Relaxed crystal structures

SeO (Fmm2), relaxed in r2SCAN+rVV10:
{"group": "Fmm2", "cell": {"a": 3.081, "b": 5.086, "c": 8.112}, "sites": [["Se", "4a", 0, 0, 0], ["O", "4a", 0, 0, 0.2023]]}

SeO (Ama2), relaxed in r2SCAN+rVV10:
{"group": "Ama2", "cell": {"a": 5.14, "b": 6.676, "c": 4.094}, "sites": [["Se", "4b", 0.25, 0.1526, 0.1685], ["O", "4a", 0, 0, -0.0265]]}

SeO (I4), relaxed in r2SCAN+rVV10:
{"group": "I4", "cell": {"a": 9.377, "c": 3.888}, "sites": [["Se", "8c", 0.1279, 0.2014, 0.2], ["O", "8c", 0.2056, 0.0483, -0.0107]]}

SeO (P1), relaxed in r2SCAN+rVV10:
{"group": "P1", "cell": {"a": 21.723, "b": 8.385, "c": 5.067, "alpha": 87.95, "beta": 94.11, "gamma": 85.14}, "sites": [["Se", "1a", -0.045, 0.2183, -0.015], ["O", "1a", -0.1185, 0.1947, -0.0284], ["Se", "1a", 0.0136, 0.3662, 0.4946], ["O", "1a", 0.0257, 0.5555, 0.4929], ["O", "1a", -0.0436, 0.3773, 0.2166], ["O", "1a", -0.0472, 0.3696, 0.7183], ["Se", "1a", 0.0396, 0.6993, 0.0108], ["O", "1a", 0.1132, 0.6428, 0.0447], ["Se", "1a", -0.0191, 0.8735, 0.4829], ["O", "1a", -0.0312, 0.0683, 0.4739], ["O", "1a", 0.038, 0.8591, 0.2412], ["O", "1a", 0.0416, 0.8495, 0.7454], ["Se", "1a", 0.2285, 0.7653, 0.0841], ["O", "1a", 0.2973, 0.819, 0.1022], ["Se", "1a", 0.1766, 0.6086, 0.5771], ["O", "1a", 0.1639, 0.4174, 0.5908], ["O", "1a", 0.2325, 0.5992, 0.339], ["O", "1a", 0.2344, 0.6054, 0.8439], ["Se", "1a", 0.1477, 0.2883, 0.0447], ["O", "1a", 0.0731, 0.3171, -0.0151], ["Se", "1a", 0.2112, 0.1085, 0.561], ["O", "1a", 0.2199, 0.9149, 0.5593], ["O", "1a", 0.1452, 0.1435, 0.3207], ["O", "1a", 0.1668, 0.1157, 0.8474], ["Se", "1a", -0.1533, 0.8567, -0.0544], ["O", "1a", -0.0788, 0.8509, -0.0677], ["Se", "1a", -0.2171, 0.7055, 0.4194], ["O", "1a", -0.2254, 0.5155, 0.4152], ["O", "1a", -0.1507, 0.7104, 0.2224], ["O", "1a", -0.1732, 0.6937, 0.735], ["Se", "1a", -0.2333, 0.3712, -0.0632], ["O", "1a", -0.302, 0.4565, -0.0891], ["Se", "1a", -0.1818, 0.1902, 0.4626], ["O", "1a", -0.1695, 0.9931, 0.4805], ["O", "1a", -0.2385, 0.2091, 0.1907], ["O", "1a", -0.2386, 0.2115, 0.6955], ["Se", "1a", 0.3702, 0.2443, 0.6532], ["Se", "1a", 0.3764, 0.7362, 0.6429], ["Se", "1a", 0.408, 1.0589, 1.0082], ["Se", "1a", 0.4149, 0.5572, 1.0011], ["Se", "1a", 0.4495, 0.2158, 0.3499], ["Se", "1a", 0.4548, 0.7194, 0.3413], ["Se", "1a", 0.5426, 0.4423, 0.7161], ["Se", "1a", 0.5523, 0.9272, 0.7294], ["Se", "1a", 0.5788, 0.2518, 0.0696], ["Se", "1a", 0.5958, 0.7473, 0.0832], ["Se", "1a", 0.6213, 0.3979, 0.4164], ["Se", "1a", 0.6305, 0.9137, 0.4264]]}

SeO (C2), relaxed in r2SCAN+rVV10:
{"group": "C2", "cell": {"a": 119.179, "b": 4.185, "c": 5.072, "beta": 88.64}, "sites": [["O", "2a", 0, 0, 0], ["O", "2b", 0, 0.0005, 0.5], ["Se", "4c", 0.0082, 0.2004, 0.2455], ["O", "4c", 0.0186, 0.9516, 0.2399], ["O", "4c", 0.0331, 0.5007, 0.9823], ["O", "4c", 0.0333, 0.5, 0.4821], ["Se", "4c", 0.025, 0.7003, 0.7342], ["O", "4c", 0.0146, 0.4515, 0.7387], ["Se", "4c", 0.0413, 0.7006, 0.2251], ["O", "4c", 0.0518, 0.452, 0.2174], ["O", "4c", 0.0667, 0.0004, 0.9612], ["O", "4c", 0.066, 0.0015, 0.4616], ["Se", "4c", 0.0582, 0.2005, 0.7224], ["O", "4c", 0.0477, 0.9514, 0.7316], ["Se", "4c", 0.0745, 0.202, 0.2134], ["O", "4c", 0.085, 0.9542, 0.2118], ["O", "4c", 0.0988, 0.5064, 0.9498], ["O", "4c", 0.1004, 0.5033, 0.4492], ["Se", "4c", 0.0914, 0.7014, 0.6893], ["O", "4c", 0.081, 0.4502, 0.687], ["Se", "4c", 0.1076, 0.7096, 0.1803], ["O", "4c", 0.1183, 0.4665, 0.1624], ["O", "4c", 0.1347, 0.0327, 0.9012], ["O", "4c", 0.1306, 0.0045, 0.4177], ["Se", "4c", 0.1242, 0.2108, 0.6928], ["O", "4c", 0.114, 0.9577, 0.7302], ["Se", "4c", 0.1413, 0.183, 0.1961], ["O", "4c", 0.1506, 0.908, 0.2138], ["Se", "4c", 0.1641, 0.7134, 0.6843], ["Se", "4c", 0.1715, 0.3849, 0.0181], ["Se", "4c", 0.1785, 0.7316, 0.3497], ["Se", "4c", 0.1957, 0.2327, 0.6813], ["Se", "4c", 0.2027, 0.8835, 0.0127], ["Se", "4c", 0.21, 0.2305, 0.3434], ["Se", "4c", 0.2271, 0.7307, 0.6733], ["Se", "4c", 0.2343, 0.3833, 0.0042], ["Se", "4c", 0.2414, 0.7312, 0.3352]]}

SeO (C2), relaxed in r2SCAN+rVV10:
{"group": "C2", "cell": {"a": 7.251, "b": 4.912, "c": 6.099, "beta": 89.07}, "sites": [["O", "2a", 0, 0, 0], ["Se", "2b", 0, 0.9029, 0.5], ["Se", "4c", 0.1474, 0.1647, 0.1987], ["O", "4c", 0.3199, -0.0458, 0.1611]]}

SeO (P1), relaxed in r2SCAN+rVV10:
{"group": "P1", "cell": {"a": 56.263, "b": 4.395, "c": 5.086, "alpha": 89.35, "beta": 89.8, "gamma": 90.13}, "sites": [["O", "1a", 0, 0, 0], ["O", "1a", 0.0013, -0.0202, 0.5013], ["Se", "1a", 0.0041, 0.2826, 0.7399], ["O", "1a", -0.0231, 0.4024, 0.7318], ["Se", "1a", 0.0222, 0.9026, 0.2427], ["O", "1a", 0.0183, 0.5362, 0.2406], ["O", "1a", 0.0689, 0.326, 0.9936], ["O", "1a", 0.0685, 0.3209, 0.4953], ["Se", "1a", 0.0729, 1.0344, 0.7492], ["O", "1a", 0.0459, 0.9045, 0.7529], ["Se", "1a", 0.09, 0.4148, 0.2453], ["O", "1a", 0.0858, 0.7809, 0.2436], ["O", "1a", 0.1365, 0.0059, 0.9952], ["O", "1a", 0.1368, 0.0019, 0.4969], ["Se", "1a", 0.1409, 0.2933, 0.7414], ["O", "1a", 0.1139, 0.4222, 0.7402], ["Se", "1a", 0.158, 0.9138, 0.244], ["O", "1a", 0.1539, 0.5474, 0.2462], ["O", "1a", 0.2048, 0.3292, 0.9885], ["O", "1a", 0.2045, 0.3253, 0.4903], ["Se", "1a", 0.2089, 1.038, 0.7436], ["O", "1a", 0.1819, 0.9076, 0.7469], ["Se", "1a", 0.226, 0.4186, 0.2397], ["O", "1a", 0.2218, 0.7848, 0.2378], ["O", "1a", 0.2725, 0.01, 0.99], ["O", "1a", 0.2728, 0.0061, 0.4917], ["Se", "1a", 0.2769, 0.2975, 0.7363], ["O", "1a", 0.2499, 0.4263, 0.7352], ["Se", "1a", 0.294, 0.9179, 0.2389], ["O", "1a", 0.2898, 0.5515, 0.2412], ["O", "1a", 0.3407, 0.3333, 0.9833], ["O", "1a", 0.3405, 0.3294, 0.485], ["Se", "1a", 0.3448, 1.0422, 0.7383], ["O", "1a", 0.3179, 0.9117, 0.7416], ["Se", "1a", 0.362, 0.4227, 0.2344], ["O", "1a", 0.3578, 0.7889, 0.2325], ["O", "1a", 0.4085, 0.014, 0.9846], ["O", "1a", 0.4087, 0.0103, 0.4863], ["Se", "1a", 0.4128, 0.3016, 0.731], ["O", "1a", 0.3859, 0.4304, 0.7299], ["Se", "1a", 0.4299, 0.922, 0.2336], ["O", "1a", 0.4258, 0.5556, 0.2359], ["O", "1a", 0.4767, 0.3359, 0.9789], ["O", "1a", 0.4765, 0.334, 0.4803], ["Se", "1a", 0.4808, 1.0458, 0.733], ["O", "1a", 0.4538, 0.9158, 0.7357], ["Se", "1a", 0.498, 0.4256, 0.2288], ["O", "1a", 0.494, 0.792, 0.2265], ["O", "1a", 0.5466, 0.0078, 0.9638], ["O", "1a", 0.5451, 0.0349, 0.4703], ["Se", "1a", 0.5489, 0.3135, 0.7239], ["O", "1a", 0.5216, 0.4316, 0.7321], ["Se", "1a", 0.5676, 0.9328, 0.2296], ["O", "1a", 0.5625, 0.5677, 0.2438], ["Se", "1a", 0.6062, 1.018, 0.6603], ["Se", "1a", 0.6199, 0.6804, 1.0061], ["Se", "1a", 0.6363, 1.0167, 0.313], ["Se", "1a", 0.6692, 0.4797, 0.6464], ["Se", "1a", 0.6833, 1.1369, 0.9779], ["Se", "1a", 0.6993, 0.4691, 0.3083], ["Se", "1a", 0.733, 0.9192, 0.6338], ["Se", "1a", 0.7469, 0.5771, 0.9652], ["Se", "1a", 0.763, 0.9085, 0.2944], ["Se", "1a", 0.7967, 0.3584, 0.6207], ["Se", "1a", 0.8106, 1.0162, 0.9522], ["Se", "1a", 0.8267, 0.348, 0.2816], ["Se", "1a", 0.8604, 0.7976, 0.6054], ["Se", "1a", 0.8742, 0.4571, 0.9369], ["Se", "1a", 0.8906, 0.7952, 0.2638], ["Se", "1a", 0.9223, 0.2382, 0.5821], ["Se", "1a", 0.9367, 0.9039, 0.927], ["Se", "1a", 0.9523, 0.2176, 0.2563]]}

SeO (P3121), relaxed in r2SCAN+rVV10:
{"group": "P3_121", "cell": {"a": 10.68, "c": 5.242}, "sites": [["O", "3a", 0.4209, 0, "1/3"], ["O", "3b", 0.4233, 0, "5/6"], ["Se", "6c", 0.5476, 0.1097, 0.5834], ["O", "6c", 0.5167, 0.2422, 0.5927], ["Se", "6c", 0.1929, 0.1253, 0.3131]]}

SeO (P21), relaxed in r2SCAN+rVV10:
{"group": "P2_1", "cell": {"a": 5.071, "b": 4.175, "c": 40.322, "beta": 90.49}, "sites": [["Se", "2a", -0.0019, 0.3089, 0.0469], ["Se", "2a", 0.0089, 0.3073, 0.861], ["Se", "2a", 0.2085, 1, 0.2293], ["Se", "2a", 0.2483, 0.4785, 0.3289], ["Se", "2a", 0.2391, 0.9857, 0.4269], ["Se", "2a", 0.2576, 0.4868, 0.525], ["Se", "2a", 0.2484, 0.9863, 0.6231], ["Se", "2a", 0.2763, 0.4777, 0.7203], ["Se", "2a", 0.3251, 0.46, 0.1186], ["Se", "2a", 0.3314, 0.9619, 0.0253], ["Se", "2a", 0.3363, 0.4588, 0.9323], ["Se", "2a", 0.3455, 0.9793, 0.8388], ["O", "2a", 0.0009, 0.6869, 0.5478], ["O", "2a", 0.0151, 0.185, 0.6497], ["O", "2a", 0.0064, 0.6829, 0.7395], ["O", "2a", 0.1805, 0.27, 0.2014], ["O", "2a", 0.2577, 0.7223, 0.2975], ["O", "2a", 0.2319, 0.2342, 0.3959], ["O", "2a", 0.2603, 0.7363, 0.494], ["O", "2a", 0.2383, 0.2377, 0.5923], ["O", "2a", 0.3051, 0.7316, 0.69], ["O", "2a", 0.5062, 0.1566, 0.2488], ["O", "2a", 0.4855, 0.6823, 0.355], ["O", "2a", 0.4989, 0.1874, 0.4496]]}
